Relaxed point defects in BaTiN2 (P4/nmm)

Each is one defect in a periodic cell, named by the atoms that it adds and removes. Nearby atoms may have rearranged, and its site needn't be the most stable one. Unless it was free, the lattice is the bulk crystal's, which may come from another functional.

One N vacancy (Ba16N31Ti16, charge +3), relaxed in r2SCAN:
63
Lattice="-7.9699 -7.9699 0 7.9699 -7.9699 0 0 -7.9699 8.0403" pbc="T T T"
N 1.13 -13.081 0.001
N -6.84 -8.837 -0.001
N 0.993 -4.974 -0.001
N -4.978 -10.994 0.092
N 2.992 -10.923 0.092
Ti -1.018 -12.942 0.627
Ti -0.975 -8.973 0.623
Ti 6.951 -8.975 0.628
Ti -0.974 -4.975 0.624
Ti 2.99 -12.745 0.7
Ti -4.98 -9.172 0.699
Ti 2.988 -8.936 0.661
Ti 2.987 -5.012 0.661
N -0.988 -16.935 2.423
N -0.989 -12.952 2.422
N -0.998 -8.958 2.417
N -0.999 -4.988 2.418
N -4.976 -12.966 2.468
N 2.993 -12.924 2.501
N -4.977 -8.992 2.501
N 2.993 -8.951 2.468
Ba -3 -14.946 2.685
Ba 0.992 -14.943 2.678
Ba -6.982 -10.999 2.721
Ba -2.984 -10.998 2.72
Ba 0.988 -10.918 2.722
Ba 4.987 -10.915 2.72
Ba -2.986 -6.975 2.679
Ba 1.008 -6.973 2.692
Ba -0.95 -16.946 5.316
Ba 2.992 -16.923 5.346
Ba 2.99 -12.965 5.347
Ba -0.947 -12.941 5.317
Ba 6.939 -12.942 5.315
Ba -1.034 -8.976 5.314
Ba -4.984 -12.949 5.361
Ba 2.989 -8.968 5.361
N -2.955 -14.943 5.528
N 0.967 -6.975 5.543
N 1.005 -18.936 5.619
N 1.015 -14.945 5.568
N 4.974 -14.943 5.574
N -2.995 -10.965 5.617
N 4.975 -10.954 5.617
N 1.006 -10.95 5.619
Ti -7.181 -14.944 7.343
Ti -2.773 -14.944 7.33
Ti -2.978 -18.948 7.411
Ti 0.993 -18.91 7.413
Ti 1.033 -14.944 7.375
Ti 4.954 -14.943 7.38
Ti 0.993 -10.977 7.413
Ti -2.978 -10.94 7.412
N -0.955 -14.943 7.945
N -2.979 -20.913 8.038
N -0.994 -18.927 8.037
N 0.993 -16.943 8.039
N 4.99 -16.944 8.038
N -3.12 -16.802 8.034
N 2.992 -14.944 8.039
N 6.94 -14.944 7.965
N -3.12 -13.086 8.034
N -0.994 -10.961 8.036

One N vacancy (Ba16N31Ti16, charge +1), relaxed in r2SCAN:
63
Lattice="-7.9699 -7.9699 0 7.9699 -7.9699 0 0 -7.9699 8.0403" pbc="T T T"
N 1.055 -13.002 0
N -2.981 -12.949 0.007
N -4.98 -10.973 0.044
N 2.99 -10.945 0.043
N 0.993 -8.967 0.005
N 4.989 -8.968 0.01
N 0.994 -4.98 0.008
Ti -1.003 -12.944 0.627
Ti -0.991 -8.972 0.622
Ti 2.988 -8.957 0.645
Ti 6.966 -8.973 0.627
Ti -0.989 -4.975 0.623
Ti 2.988 -4.99 0.645
Ti 2.988 -12.848 0.661
Ti -4.981 -9.07 0.661
N -0.986 -16.94 2.438
N -0.988 -12.948 2.437
N -0.996 -8.96 2.432
N -0.998 -4.986 2.434
N -4.976 -12.961 2.461
N 2.996 -12.936 2.477
N -4.978 -8.98 2.478
N 2.992 -8.956 2.461
Ba -2.985 -14.946 2.673
Ba 0.991 -14.942 2.663
Ba -6.971 -10.979 2.694
Ba -2.989 -10.975 2.693
Ba 0.998 -10.941 2.694
Ba 4.981 -10.936 2.691
Ba -2.985 -6.976 2.665
Ba 1.002 -6.972 2.678
Ba -0.974 -16.933 5.346
Ba -0.97 -12.953 5.346
Ba 6.961 -12.954 5.346
Ba -1.012 -8.964 5.344
Ba 2.995 -16.939 5.365
Ba -4.983 -12.947 5.376
Ba 2.991 -12.948 5.365
Ba 2.991 -8.971 5.376
N 0.995 -18.933 5.601
N -2.975 -14.943 5.555
N 1.02 -14.944 5.575
N 4.972 -14.943 5.581
N -2.986 -10.966 5.603
N 0.996 -10.953 5.601
N 4.984 -10.953 5.601
N 0.98 -6.975 5.565
Ti -2.98 -18.93 7.411
Ti 0.994 -18.926 7.411
Ti -7.077 -14.944 7.381
Ti -2.88 -14.944 7.373
Ti 1.015 -14.943 7.391
Ti 4.967 -14.943 7.397
Ti -2.979 -10.958 7.413
Ti 0.995 -10.961 7.411
N -0.996 -18.927 8.037
N -6.915 -16.885 8.039
N -3.047 -16.881 8.039
N -0.986 -14.943 7.966
N 2.992 -14.944 8.036
N 6.966 -14.944 7.983
N -3.046 -13.007 8.038
N -0.995 -10.96 8.036

One N vacancy (Ba16N31Ti16, charge +2, atomic moments summing to 0.5 μB), relaxed in r2SCAN:
63
Lattice="-7.9699 -7.9699 0 7.9699 -7.9699 0 0 -7.9699 8.0403" pbc="T T T"
N 1.079 -13.028 0
N -2.98 -12.946 0.004
N 0.993 -8.97 0.003
N 4.99 -8.972 0.004
N -6.891 -8.889 -0.001
N 0.993 -4.977 0.004
N -4.979 -10.978 0.064
N 2.991 -10.939 0.064
Ti -1.009 -12.943 0.627
Ti -0.984 -8.973 0.623
Ti 6.961 -8.974 0.627
Ti -0.984 -4.974 0.623
Ti 2.989 -12.802 0.67
Ti -4.981 -9.115 0.67
Ti 2.988 -8.948 0.652
Ti 2.988 -4.999 0.652
N -0.988 -16.937 2.431
N -0.989 -12.95 2.431
N -0.996 -8.96 2.426
N -0.997 -4.988 2.426
N -4.977 -12.963 2.464
N 2.993 -12.937 2.477
N -4.977 -8.98 2.477
N 2.993 -8.954 2.464
Ba -2.988 -14.945 2.676
Ba 0.985 -14.944 2.676
Ba -6.976 -10.984 2.702
Ba -2.987 -10.984 2.7
Ba 0.994 -10.932 2.702
Ba 4.983 -10.931 2.7
Ba -2.978 -6.975 2.681
Ba 1 -6.975 2.682
Ba -0.964 -16.939 5.337
Ba -0.964 -12.948 5.337
Ba 6.952 -12.949 5.336
Ba -1.018 -8.969 5.334
Ba 2.992 -16.936 5.357
Ba 2.992 -12.952 5.358
Ba -4.981 -12.94 5.363
Ba 2.989 -8.978 5.362
N 1 -18.934 5.608
N -2.971 -14.944 5.554
N 1.018 -14.943 5.572
N 4.973 -14.944 5.579
N -2.99 -10.964 5.609
N 1 -10.953 5.608
N 4.98 -10.954 5.608
N 0.981 -6.974 5.566
Ti -2.978 -18.936 7.412
Ti 0.993 -18.921 7.412
Ti -7.12 -14.944 7.372
Ti -2.835 -14.944 7.362
Ti 1.022 -14.943 7.385
Ti 4.962 -14.944 7.391
Ti -2.978 -10.952 7.412
Ti 0.993 -10.966 7.412
N -0.995 -18.927 8.036
N -3.07 -16.855 8.037
N -0.976 -14.943 7.957
N 2.991 -14.943 8.038
N 6.96 -14.944 7.975
N -3.07 -13.032 8.037
N -0.995 -10.96 8.036

One Ba vacancy (Ba15N32Ti16, charge -2), relaxed in r2SCAN:
63
Lattice="-7.9699 -7.9699 0 7.9699 -7.9699 0 0 -7.9699 8.0403" pbc="T T T"
N 0.998 -8.975 0.042
N -1.004 -6.973 0.034
N 2.999 -6.973 0.049
N 0.998 -4.971 0.044
Ti -0.987 -12.963 0.647
Ti 2.973 -12.963 0.648
Ti -4.997 -8.953 0.648
Ti -1.002 -8.969 0.641
Ti 2.99 -8.968 0.644
Ti 6.983 -8.952 0.647
Ti -1.002 -4.977 0.642
Ti 2.99 -4.978 0.644
N -1.066 -17.005 2.446
N -1.063 -12.884 2.446
N 3.057 -12.881 2.446
N -4.913 -9.034 2.446
N -4.979 -12.948 2.47
N -0.996 -8.965 2.467
N 2.992 -8.967 2.469
N -0.996 -4.98 2.467
Ba -2.896 -14.942 2.646
Ba 0.997 -11.051 2.647
Ba -6.974 -10.862 2.646
Ba -3.086 -6.971 2.645
Ba -2.991 -10.959 2.667
Ba 4.979 -10.96 2.667
Ba 0.998 -6.974 2.684
Ba -0.925 -16.868 5.278
Ba 2.921 -16.873 5.272
Ba -0.93 -13.018 5.277
Ba 2.925 -13.013 5.272
Ba -4.979 -12.948 5.392
Ba 6.972 -12.95 5.39
Ba -0.995 -8.966 5.392
Ba 2.988 -8.968 5.392
N 0.993 -18.912 5.565
N -2.975 -14.944 5.567
N 4.959 -14.945 5.565
N -2.989 -10.959 5.567
N 0.993 -10.977 5.565
N 4.982 -10.955 5.566
N 0.995 -6.972 5.622
N 1.005 -14.942 5.696
Ti -2.987 -18.928 7.389
Ti 0.999 -18.921 7.395
Ti -2.981 -14.943 7.396
Ti 4.976 -14.943 7.394
Ti -2.986 -10.958 7.389
Ti 0.999 -10.964 7.395
Ti -6.973 -14.944 7.464
Ti 0.998 -14.943 7.479
N 0.994 -20.897 8.013
N -0.996 -18.926 8.027
N 2.988 -18.93 8.024
N -2.989 -16.933 8.031
N 4.981 -16.936 8.026
N -4.959 -14.943 8.013
N 6.948 -14.942 8.007
N -2.989 -12.953 8.029
N 4.981 -12.95 8.024
N -0.996 -10.96 8.027
N 2.988 -10.956 8.024
N 0.994 -8.99 8.011

One Ti vacancy (Ba16N32Ti15, charge -4), loosely relaxed in r2SCAN:
63
Lattice="-7.9699 -7.9699 0 7.9699 -7.9699 0 0 -7.9699 8.0403" pbc="T T T"
N 0.996 -12.95 0.002
N -4.982 -6.974 0
N 6.972 -6.973 0
N 0.996 -0.998 0.001
N 0.999 -9.135 0.207
N -1.165 -6.973 0.213
N 3.165 -6.974 0.213
N 0.998 -4.813 0.208
Ti -1.026 -12.922 0.612
Ti 3.014 -12.924 0.613
Ti -4.955 -8.993 0.613
Ti 6.944 -8.995 0.612
Ti -0.992 -8.964 0.666
Ti 2.983 -8.961 0.667
Ti -0.992 -4.984 0.666
Ti 2.984 -4.988 0.666
Ba 0.994 -6.975 2.245
N -1.04 -16.981 2.427
N -1.038 -12.905 2.428
N 3.032 -12.912 2.43
N -4.936 -9.005 2.429
Ba 0.997 -14.945 2.465
N -4.944 -12.917 2.504
N -1.023 -8.999 2.504
N 3.027 -9 2.504
N -1.021 -4.948 2.504
Ba -2.953 -14.941 2.695
Ba -2.987 -10.959 2.724
Ba 0.998 -10.99 2.694
Ba 4.983 -10.961 2.724
Ba -6.972 -10.923 2.694
Ba -3.017 -6.972 2.692
N 0.984 -14.941 4.917
Ba -4.972 -12.952 5.357
Ba 6.969 -12.945 5.358
Ba -0.997 -8.973 5.358
Ba 2.994 -8.965 5.357
Ba -0.83 -16.776 5.498
Ba 2.827 -16.776 5.49
Ba -0.835 -13.111 5.499
Ba 2.832 -13.111 5.491
N -2.997 -10.951 5.532
N 4.974 -10.964 5.532
N 0.999 -18.925 5.587
N -2.98 -14.945 5.592
N 4.977 -14.946 5.583
N 0.998 -10.965 5.587
N 0.998 -6.973 5.587
Ti -2.987 -18.93 7.362
Ti 1.002 -18.946 7.438
Ti -6.974 -14.944 7.402
Ti -3.004 -14.943 7.441
Ti 5.001 -14.944 7.436
Ti -2.987 -10.958 7.361
Ti 1.002 -10.942 7.438
N -1.018 -18.94 8.002
N 3.01 -18.942 8.003
N -3.002 -16.957 8.002
N 4.995 -16.958 7.995
N -3.003 -12.93 8.001
N 4.996 -12.928 7.995
N -1.019 -10.947 8.001
N 3.01 -10.945 8.001

One Ti vacancy (Ba16N32Ti15, charge -3, atomic moments summing to 0.7 μB), loosely relaxed in r2SCAN:
63
Lattice="-7.9699 -7.9699 0 7.9699 -7.9699 0 0 -7.9699 8.0403" pbc="T T T"
N -0.992 -14.944 0.016
N 0.997 -12.956 0.018
N -6.973 -8.962 0.018
N -4.987 -6.974 0.014
N 0.999 -9.13 0.19
N -1.158 -6.974 0.194
N 3.161 -6.974 0.198
N 0.999 -4.818 0.19
Ti -1.019 -12.929 0.621
Ti 3.007 -12.931 0.624
Ti -4.963 -8.986 0.623
Ti 6.951 -8.988 0.621
Ti -0.989 -8.959 0.658
Ti 2.979 -8.958 0.659
Ti -0.989 -4.989 0.659
Ti 2.979 -4.99 0.659
Ba 0.99 -6.974 2.24
N -1.025 -16.969 2.443
N -1.025 -12.918 2.443
N 3.017 -12.929 2.446
N -4.953 -8.988 2.446
Ba 0.989 -14.943 2.518
N -4.946 -12.92 2.495
N -1.022 -8.999 2.494
N 3.023 -8.997 2.495
N -1.022 -4.948 2.494
Ba -2.975 -14.944 2.683
Ba -2.992 -10.958 2.698
Ba 1.002 -10.969 2.683
Ba 4.978 -10.96 2.698
Ba -6.968 -10.948 2.683
Ba -2.993 -6.974 2.683
N 0.993 -14.943 4.951
Ba -4.988 -12.957 5.354
Ba 6.985 -12.965 5.356
Ba -0.986 -8.953 5.356
Ba 2.982 -8.96 5.354
Ba -0.928 -16.862 5.487
Ba 2.922 -16.874 5.482
Ba -0.927 -13.026 5.488
Ba 2.922 -13.013 5.482
N -2.989 -10.956 5.536
N 4.981 -10.962 5.536
N 0.995 -18.914 5.587
N -2.973 -14.944 5.591
N 4.965 -14.944 5.583
N 0.994 -10.974 5.587
N 1.003 -6.974 5.595
Ti -2.987 -18.929 7.375
Ti 1.002 -18.941 7.438
Ti -6.972 -14.944 7.405
Ti -2.999 -14.943 7.441
Ti 4.997 -14.944 7.435
Ti -2.987 -10.958 7.375
Ti 1.002 -10.946 7.438
N -1.017 -18.942 8
N 3.011 -18.943 8.003
N -3.003 -16.957 8.001
N 4.997 -16.959 7.994
N -3.003 -12.93 8.002
N 4.997 -12.928 7.994
N -1.018 -10.946 8.001
N 3.011 -10.944 8.002

One interstitial N atom (Ba16N33Ti16, charge +1, atomic moments summing to 1.3 μB), loosely relaxed in r2SCAN:
65
Lattice="-7.9699 -7.9699 0 7.9699 -7.9699 0 0 -7.9699 8.0403" pbc="T T T"
N -0.988 -14.911 0.031
N -2.985 -12.914 0.028
N 0.992 -12.93 0.03
N -1.005 -10.935 0.027
N -1.005 -6.939 0.029
N -2.985 -4.96 0.028
N 0.992 -4.944 0.03
N -0.989 -2.964 0.03
N 2.988 -10.937 0.091
N 0.988 -8.937 0.083
N 4.988 -8.937 0.09
N 2.988 -6.937 0.09
Ti -4.981 -8.937 0.292
Ti 2.986 -12.92 0.643
Ti -0.996 -8.937 0.641
Ti 6.968 -8.937 0.642
Ti 2.986 -4.955 0.643
Ti -1 -12.921 0.654
Ti 2.984 -8.937 0.737
Ti -0.999 -4.952 0.654
N -4.985 -8.94 2.144
N -0.947 -16.906 2.459
N 2.99 -12.97 2.461
N -4.979 -12.872 2.461
N -0.996 -12.92 2.482
N -1.042 -8.936 2.46
N 2.991 -8.938 2.541
N -0.995 -4.953 2.482
Ba -2.98 -14.902 2.685
Ba 0.961 -14.881 2.689
Ba -7.009 -10.96 2.69
Ba -2.959 -10.959 2.69
Ba 0.982 -10.942 2.684
Ba 4.992 -10.943 2.685
Ba -2.96 -6.911 2.69
Ba 0.985 -6.932 2.683
N -4.987 -8.925 3.371
Ba 2.989 -8.935 5.261
Ba -0.959 -16.907 5.376
Ba 2.991 -12.959 5.368
Ba -4.979 -12.889 5.37
Ba -0.998 -12.919 5.374
Ba 6.971 -12.921 5.374
Ba -1.03 -8.938 5.369
N 0.976 -18.923 5.648
N -2.971 -14.895 5.556
N 0.973 -14.89 5.649
N -2.972 -10.946 5.649
N 0.978 -10.946 5.558
N 4.995 -10.949 5.556
N 0.975 -6.928 5.557
N 5 -14.897 5.651
Ba 2.986 -16.906 5.83
Ti -2.973 -18.914 7.371
Ti -6.985 -14.9 7.373
Ti -2.973 -14.899 7.371
Ti 0.985 -10.943 7.374
Ti 0.975 -18.923 7.46
Ti 0.976 -14.891 7.46
Ti 5.005 -14.892 7.463
Ti -2.965 -10.952 7.462
N -2.987 -16.907 7.919
N -4.982 -14.915 7.924
N 2.988 -10.93 7.924
N 0.999 -8.937 7.917

One interstitial N atom (Ba16N33Ti16, charge +3), loosely relaxed in r2SCAN:
65
Lattice="-7.9699 -7.9699 0 7.9699 -7.9699 0 0 -7.9699 8.0403" pbc="T T T"
N -0.99 -14.91 0.03
N -2.987 -12.916 0.021
N 0.991 -12.929 0.026
N -1.006 -10.934 0.024
N -1.005 -6.94 0.029
N -2.987 -4.958 0.024
N 0.993 -4.946 0.024
N -0.989 -2.964 0.025
N 2.986 -10.932 0.08
N 0.989 -8.938 0.069
N 4.979 -8.938 0.069
N 2.986 -6.945 0.078
Ti -4.978 -8.937 0.214
Ti -1.001 -12.919 0.649
Ti 2.986 -12.912 0.637
Ti -0.988 -8.938 0.638
Ti 6.962 -8.938 0.625
Ti -0.999 -4.953 0.649
Ti 2.987 -4.965 0.636
Ti 2.979 -8.938 0.734
N -4.977 -8.933 2.116
N -0.951 -16.908 2.441
N 2.988 -12.972 2.453
N -4.981 -12.875 2.452
N -1 -12.917 2.474
N -1.046 -8.939 2.453
N 2.987 -8.937 2.534
N -0.994 -4.948 2.474
Ba -2.984 -14.906 2.699
Ba 0.915 -14.838 2.684
Ba -7.046 -10.999 2.683
Ba -2.918 -10.999 2.684
Ba 0.984 -10.936 2.692
Ba 4.985 -10.939 2.698
Ba -2.91 -6.867 2.684
Ba 0.983 -6.937 2.693
N -4.961 -8.911 3.294
Ba 2.991 -8.935 5.216
Ba 2.99 -12.969 5.348
Ba -4.98 -12.883 5.35
Ba -1.036 -8.937 5.338
Ba -0.951 -16.907 5.362
Ba -0.995 -12.916 5.382
Ba 6.976 -12.926 5.381
N 0.986 -18.919 5.639
N -2.984 -14.908 5.591
N 0.981 -14.897 5.64
N 4.992 -14.911 5.646
N -2.981 -10.935 5.645
N 0.999 -10.93 5.6
N 4.982 -10.936 5.589
N 0.995 -6.945 5.601
Ba 2.975 -16.91 5.816
Ti -2.962 -18.924 7.401
Ti -6.995 -14.888 7.412
Ti -2.96 -14.889 7.402
Ti 0.976 -10.955 7.412
Ti 0.977 -18.923 7.455
Ti 0.977 -14.893 7.456
Ti 5.001 -14.896 7.466
Ti -2.969 -10.949 7.466
N -2.994 -16.907 7.958
N -4.982 -14.922 7.991
N 2.988 -10.922 7.993
N 1.006 -8.937 7.969

One interstitial N atom (Ba16N33Ti16, charge -1), loosely relaxed in r2SCAN:
65
Lattice="-7.9699 -7.9699 0 7.9699 -7.9699 0 0 -7.9699 8.0403" pbc="T T T"
N -0.989 -14.908 0.045
N -2.982 -12.914 0.026
N 0.991 -12.928 0.046
N -1.001 -10.935 0.024
N -1 -6.94 0.041
N -2.981 -4.961 0.027
N 0.992 -4.946 0.045
N -0.988 -2.967 0.027
N 2.992 -10.94 0.099
N 0.99 -8.938 0.081
N 4.991 -8.938 0.102
N 2.992 -6.936 0.088
Ti -4.985 -8.934 0.378
Ti 2.986 -12.924 0.637
Ti -0.998 -8.938 0.638
Ti 6.974 -8.938 0.637
Ti 2.986 -4.951 0.639
Ti -1.001 -12.919 0.671
Ti 2.987 -8.937 0.736
Ti -0.998 -4.951 0.671
N -4.993 -8.927 2.131
N -0.953 -16.912 2.457
N 2.996 -12.961 2.459
N -4.974 -12.89 2.462
N -1.006 -12.912 2.495
N -1.025 -8.942 2.461
N 2.987 -8.934 2.543
N -1 -4.949 2.494
Ba 1.05 -14.972 2.711
Ba -2.97 -14.898 2.677
Ba -6.91 -10.867 2.712
Ba -3.07 -10.852 2.7
Ba 0.979 -10.948 2.676
Ba 4.995 -10.947 2.679
Ba -3.06 -7.015 2.701
Ba 0.975 -6.926 2.675
N -5.015 -8.928 3.443
Ba 2.985 -8.935 5.32
Ba -0.941 -16.911 5.378
Ba 2.995 -12.968 5.371
Ba -4.975 -12.881 5.371
Ba -1.002 -12.918 5.358
Ba 6.967 -12.916 5.357
Ba -1.029 -8.94 5.369
N -2.956 -14.893 5.535
N 0.974 -10.967 5.532
N 4.999 -10.952 5.537
N 0.958 -6.907 5.53
N 0.967 -18.944 5.663
N 0.956 -14.872 5.664
N 5.019 -14.889 5.664
N -2.962 -10.956 5.663
Ba 2.991 -16.908 5.79
Ti -2.979 -18.909 7.361
Ti -6.982 -14.905 7.354
Ti -2.976 -14.903 7.359
Ti 0.992 -10.937 7.357
Ti 0.973 -18.929 7.468
Ti 0.972 -14.886 7.469
Ti 5.012 -14.887 7.468
Ti -2.958 -10.958 7.468
N 0.97 -8.936 7.841
N -2.961 -16.906 7.894
N -4.982 -14.887 7.857
N 2.988 -10.955 7.882

One interstitial N atom (Ba16N33Ti16, charge -3), loosely relaxed in r2SCAN:
65
Lattice="-7.9699 -7.9699 0 7.9699 -7.9699 0 0 -7.9699 8.0403" pbc="T T T"
N 2.987 -6.971 0.004
N -0.95 -14.944 0.071
N -2.966 -12.946 0.069
N 0.973 -8.974 0.059
N 5.003 -8.968 0.062
N -1.027 -6.975 0.099
N 0.969 -4.973 0.062
Ti -0.975 -12.944 0.649
Ti 2.988 -12.869 0.563
Ti -4.982 -9.051 0.556
Ti 6.991 -8.976 0.65
Ti 2.984 -8.945 0.636
Ti 2.984 -5.002 0.634
Ti -1.017 -8.978 0.656
Ti -1.019 -4.971 0.658
N 2.988 -12.702 2.326
N -4.988 -9.226 2.314
N -0.987 -16.979 2.473
N -4.98 -12.984 2.466
N -0.99 -12.908 2.471
N -0.999 -9.015 2.475
N 2.987 -8.932 2.466
N -1.004 -4.935 2.476
Ba 1.104 -14.946 2.613
Ba -3.101 -6.985 2.612
Ba -2.95 -14.948 2.672
Ba 1.008 -10.974 2.689
Ba 4.967 -10.963 2.679
Ba -6.96 -10.948 2.691
Ba -3.007 -10.943 2.684
Ba 0.945 -6.973 2.67
N 2.992 -14.964 4.01
Ba -0.985 -16.93 5.347
Ba -0.98 -12.956 5.345
Ba 2.987 -16.826 5.429
Ba 2.977 -13.069 5.409
Ba 6.97 -12.967 5.354
Ba -4.983 -12.91 5.372
Ba 2.994 -9.013 5.369
Ba -1.014 -8.949 5.353
N 0.957 -18.924 5.564
N -3.007 -14.943 5.577
N -2.953 -10.953 5.567
N 0.952 -10.96 5.559
N 5.021 -10.972 5.56
N 1.026 -6.978 5.567
N 0.741 -14.94 5.718
N 5.237 -14.933 5.718
Ti -2.977 -18.955 7.379
Ti 0.988 -18.91 7.385
Ti -6.952 -14.946 7.4
Ti -3.008 -14.946 7.407
Ti 0.988 -10.981 7.38
Ti -2.977 -10.937 7.386
Ti 0.91 -14.941 7.474
Ti 5.057 -14.941 7.479
N 2.985 -10.999 7.946
N 0.992 -20.898 7.978
N -0.996 -18.931 8.032
N 2.987 -18.891 7.966
N -2.981 -16.962 7.979
N -4.982 -14.945 8.013
N -2.983 -12.929 7.981
N -0.999 -10.958 8.034
N 0.987 -8.992 7.973

One interstitial N atom (Ba16N33Ti16, charge +2, atomic moments summing to 0.7 μB), loosely relaxed in r2SCAN:
65
Lattice="-7.9699 -7.9699 0 7.9699 -7.9699 0 0 -7.9699 8.0403" pbc="T T T"
N -0.991 -14.91 0.033
N -2.984 -12.913 0.018
N 0.99 -12.934 0.021
N -1.004 -10.934 0.027
N -1.004 -6.94 0.028
N -2.983 -4.961 0.019
N 0.991 -4.94 0.021
N -0.99 -2.964 0.031
N 2.988 -10.937 0.09
N 0.99 -8.937 0.08
N 4.984 -8.937 0.077
N 2.988 -6.936 0.09
Ti -4.979 -8.936 0.26
Ti 2.986 -12.918 0.635
Ti -0.993 -8.937 0.643
Ti 6.967 -8.937 0.639
Ti 2.986 -4.956 0.636
Ti -1 -12.922 0.65
Ti 2.983 -8.937 0.735
Ti -0.998 -4.951 0.65
N -4.98 -8.94 2.141
N -0.951 -16.907 2.456
N 2.988 -12.97 2.451
N -4.981 -12.873 2.453
N -0.996 -12.919 2.477
N -1.046 -8.937 2.458
N 2.99 -8.937 2.538
N -0.993 -4.952 2.477
Ba -2.977 -14.903 2.691
Ba 0.946 -14.861 2.686
Ba -7.021 -10.98 2.686
Ba -2.946 -10.981 2.683
Ba 0.982 -10.94 2.687
Ba 4.993 -10.94 2.69
Ba -2.943 -6.891 2.681
Ba 0.982 -6.934 2.688
N -4.968 -8.926 3.342
Ba 2.992 -8.936 5.241
Ba -1.042 -8.935 5.344
Ba -0.952 -16.906 5.368
Ba 2.987 -12.954 5.367
Ba -4.983 -12.893 5.369
Ba -0.994 -12.919 5.381
Ba 6.975 -12.925 5.381
N 0.979 -18.924 5.647
N -2.97 -14.908 5.569
N 0.978 -14.89 5.647
N 4.992 -14.9 5.648
N -2.979 -10.944 5.648
N 0.974 -10.926 5.574
N 4.998 -10.936 5.569
N 0.972 -6.947 5.574
Ba 2.982 -16.906 5.835
Ti -2.971 -18.918 7.383
Ti -6.988 -14.894 7.388
Ti -2.97 -14.895 7.384
Ti 0.984 -10.949 7.388
Ti 0.977 -18.922 7.462
Ti 0.978 -14.892 7.461
Ti 5.002 -14.894 7.464
Ti -2.967 -10.95 7.464
N -4.982 -14.916 7.92
N 2.988 -10.927 7.92
N -2.997 -16.907 7.967
N 1.009 -8.937 7.975

One interstitial N atom (Ba16N33Ti16, charge -2, atomic moments summing to 0.7 μB), loosely relaxed in r2SCAN:
65
Lattice="-7.9699 -7.9699 0 7.9699 -7.9699 0 0 -7.9699 8.0403" pbc="T T T"
N -0.963 -14.945 0.009
N -2.971 -12.947 0.03
N -0.993 -10.956 0.021
N 4.998 -8.973 0.032
N -1.021 -6.975 0.046
N 2.996 -6.974 0.032
N -0.995 -2.994 0.021
N 0.985 -8.972 0.054
N 0.985 -4.977 0.057
Ti -0.995 -12.942 0.631
Ti 3 -12.884 0.571
Ti -4.97 -9.035 0.569
Ti 2.987 -8.957 0.642
Ti 6.975 -8.977 0.63
Ti 2.987 -4.993 0.641
Ti -1.017 -8.958 0.652
Ti -1.017 -4.991 0.654
N 3.028 -12.731 2.339
N -4.939 -9.188 2.336
N -1.001 -16.95 2.452
Ba 0.986 -14.947 2.503
N -4.981 -12.954 2.467
N -0.999 -12.937 2.453
N -1.019 -8.962 2.472
N 2.992 -8.963 2.468
N -1.016 -4.987 2.473
Ba -2.984 -14.941 2.663
Ba -2.975 -10.965 2.677
Ba 0.997 -10.971 2.674
Ba 4.996 -10.957 2.675
Ba -6.972 -10.942 2.674
Ba -3.178 -6.97 2.747
Ba 0.96 -6.978 2.663
N 2.731 -14.95 4.126
Ba 3.002 -16.951 5.448
Ba -0.962 -16.909 5.353
Ba -0.969 -12.98 5.352
Ba 6.978 -12.961 5.355
Ba -4.964 -12.925 5.37
Ba 3.007 -12.942 5.441
Ba -0.986 -8.958 5.354
Ba 2.998 -8.995 5.369
N 0.959 -18.93 5.577
N -3.012 -14.948 5.574
N -2.925 -10.969 5.57
N 0.958 -10.966 5.575
N 5.045 -10.948 5.568
N 1.04 -6.973 5.557
N 0.85 -14.942 5.689
N 5.187 -14.946 5.668
Ti -2.96 -18.933 7.388
Ti 0.986 -18.923 7.397
Ti -6.951 -14.944 7.382
Ti -3.002 -14.945 7.405
Ti 5.045 -14.944 7.442
Ti -2.96 -10.957 7.39
Ti 0.987 -10.966 7.396
Ti 0.965 -14.944 7.466
N 2.993 -10.99 7.949
N 0.992 -20.906 7.993
N 2.993 -18.9 7.956
N -2.978 -16.952 7.983
N -4.978 -14.945 8.036
N -2.979 -12.938 7.985
N 0.992 -8.984 7.991

One interstitial Ba atom (Ba17N32Ti16, charge +2), loosely relaxed in r2SCAN:
65
Lattice="-7.9699 -7.9699 0 7.9699 -7.9699 0 0 -7.9699 8.0403" pbc="T T T"
N -0.897 -6.976 0.026
N 0.948 -13.012 0.075
N -7.023 -8.908 0.071
N -2.94 -8.91 0.07
N 2.987 -6.976 0.138
N -2.937 -5.04 0.067
Ti 2.987 -13.015 0.632
Ti -1.111 -12.923 0.588
Ti -0.888 -9 0.593
Ti 6.858 -8.997 0.587
Ti -4.983 -8.903 0.632
Ti -0.887 -4.95 0.592
Ti 2.984 -9.022 0.668
Ti 2.984 -4.927 0.667
N -1.134 -16.974 2.408
Ba 0.506 -14.941 2.354
N -1.137 -12.914 2.408
N -0.859 -9.009 2.413
Ba -2.5 -6.976 2.369
N -0.861 -4.942 2.412
N 2.993 -12.964 2.455
N -4.982 -12.877 2.474
N -4.98 -8.952 2.456
N 2.987 -9.043 2.476
Ba -3.084 -14.945 2.671
Ba 0.988 -11.022 2.7
Ba 4.986 -11.018 2.698
Ba -6.982 -10.903 2.698
Ba -2.987 -10.9 2.699
Ba 1.088 -6.973 2.67
Ba 2.982 -14.94 4.027
Ba -0.94 -16.951 5.335
Ba -0.932 -12.939 5.333
Ba 6.92 -12.947 5.342
Ba -1.053 -8.971 5.342
Ba -4.979 -13.043 5.362
Ba 2.993 -8.869 5.363
N 0.961 -19.065 5.626
N -2.907 -14.942 5.562
N 1.004 -14.949 5.585
N 4.978 -14.944 5.576
N -2.954 -11.097 5.625
N 0.962 -10.821 5.625
N 5.011 -10.826 5.628
N 0.918 -6.974 5.558
Ba 2.99 -17.414 5.676
Ba 2.982 -12.483 5.672
Ti 0.967 -19.043 7.446
Ti -2.956 -18.818 7.448
Ti -7.023 -14.945 7.366
Ti -2.933 -14.944 7.37
Ti 1.053 -14.945 7.404
Ti 4.911 -14.945 7.404
Ti -2.957 -11.071 7.445
Ti 0.966 -10.847 7.445
N -4.979 -14.944 7.888
N 2.988 -19.024 8.031
N -0.997 -18.931 8.037
N -4.983 -18.836 8.031
N 1.052 -16.99 7.968
N 4.921 -16.985 7.963
N 6.881 -14.945 8.038
N 1.052 -12.903 7.964
N 4.92 -12.905 7.963
N -0.997 -10.959 8.037
